Relaxed structures: GaSb/In0.875Al0.125As0.875Sb0.125 on GaSb(001)

Each layer is strained to the substrate's lattice, and an alloy is one quasirandom cell.

Bulk In0.875Al0.125As0.875Sb0.125, strained in its (001) plane (2 Al, 14 As, 14 In and 2 Sb atoms), relaxed in r2SCAN+rVV10:
32
Lattice="8.6394 0 0 0 8.6394 0 0 0 12.1243" pbc="T T T"
In 0.105 8.629 0.631
Al 4.201 8.622 0.641
In 0.02 4.327 0.701
In 4.297 4.34 0.725
Sb 6.4 0.005 2.135
As 2.246 0.023 2.158
As 2.144 4.301 2.243
As 6.495 4.3 2.212
In 2.096 6.5 3.674
In 2.173 2.146 3.769
In 6.472 2.221 3.848
In 6.57 6.405 3.754
As 0.032 2.167 5.337
As 0.033 6.474 5.309
Sb 4.311 6.466 5.324
As 4.292 2.175 5.358
In 0.023 8.627 6.846
In 4.298 0.07 6.931
In 0.04 4.334 6.877
In 4.287 4.252 6.96
As 6.499 0.015 8.363
As 6.49 4.305 8.395
As 2.154 4.413 8.484
As 2.141 8.551 8.452
In 6.465 2.142 9.902
In 2.163 2.159 9.871
Al 2.169 6.485 9.862
In 6.453 6.498 9.879
As 0.107 6.462 11.248
As 0.009 2.177 11.337
As 4.195 6.562 11.335
As 4.295 2.078 11.426

A superlattice of the two layers (3 Al, 20 As, 24 Ga, 21 In and 28 Sb atoms), relaxed in r2SCAN:
96
Lattice="8.6394 0 0 0 8.6394 0 0 0 36.5227" pbc="T T T"
Ga 0.001 0.008 0.745
Ga 0.026 4.309 0.743
Ga 4.326 0.116 0.831
Ga 4.299 4.204 0.869
Sb 2.143 0.027 2.309
Sb 6.503 0.025 2.312
Sb 2.132 4.29 2.345
Sb 6.511 4.296 2.301
Ga 2.157 6.489 3.814
Ga 6.486 6.477 3.803
Ga 2.126 2.147 3.873
Ga 6.517 2.163 3.853
Sb 4.325 2.158 5.344
Sb 4.323 6.481 5.334
Sb 8.638 6.483 5.344
Sb 8.636 2.157 5.408
Ga 0 4.334 6.889
Ga 4.32 4.321 6.863
Ga 4.322 8.637 6.87
Ga 8.638 8.626 6.893
Sb 2.164 4.324 8.397
Sb 6.475 4.324 8.397
Sb 2.162 8.635 8.402
Sb 6.478 8.634 8.401
Ga 2.156 2.163 9.921
Ga 6.483 2.159 9.916
Ga 2.158 6.477 9.926
Ga 6.481 6.479 9.921
Sb 4.323 2.156 11.432
Sb 4.323 6.483 11.429
Sb 8.635 2.164 11.453
Sb 8.635 6.474 11.452
Ga 4.334 4.324 12.936
Ga 8.626 4.321 12.993
Ga 0 8.637 12.973
Ga 4.316 8.634 12.953
Sb 2.189 4.327 14.46
Sb 6.448 4.328 14.516
Sb 2.168 8.631 14.484
Sb 6.467 8.629 14.481
Ga 6.436 2.14 16.01
Ga 2.197 2.175 15.973
Ga 2.181 6.462 16.009
Ga 6.451 6.497 16.049
Sb 0.013 2.184 17.419
Sb 0.012 6.454 17.5
Sb 4.296 2.096 17.572
Sb 4.296 6.544 17.595
In 0.098 0.04 19.144
Al 4.201 0.01 19.207
In 8.631 4.275 19.237
In 4.326 4.311 19.279
As 2.227 0.035 20.688
Sb 6.412 0.041 20.676
As 2.138 4.289 20.756
As 6.502 4.266 20.784
In 2.092 6.491 22.19
In 2.171 2.155 22.311
In 6.587 6.412 22.266
In 6.476 2.213 22.436
As 0.038 6.476 23.834
Sb 4.317 6.47 23.828
As 0.044 2.166 23.892
As 4.28 2.175 23.907
In 0.04 4.343 25.41
In 0.029 8.62 25.382
In 4.293 0.059 25.459
In 4.284 4.267 25.484
As 6.496 0.014 26.884
As 6.486 4.309 26.917
As 2.154 4.418 27.008
As 2.142 8.547 26.981
In 6.465 2.143 28.42
In 2.163 2.16 28.39
Al 2.167 6.486 28.383
In 6.455 6.499 28.398
As 0.109 6.465 29.762
As 4.192 6.561 29.843
As 4.294 2.081 29.941
As 0.009 2.177 29.856
In 0.024 4.334 31.336
In 0.104 8.626 31.273
Al 4.192 8.618 31.263
In 4.292 4.348 31.36
As 2.252 0.016 32.79
As 6.493 4.319 32.833
Sb 6.388 8.624 32.752
As 2.145 4.31 32.883
In 2.111 6.504 34.324
In 2.176 2.143 34.388
In 6.474 2.217 34.422
In 6.563 6.406 34.401
As 0.013 2.156 35.93
As 4.316 2.176 35.964
As 0.035 6.481 35.955
Sb 4.314 6.464 36.01
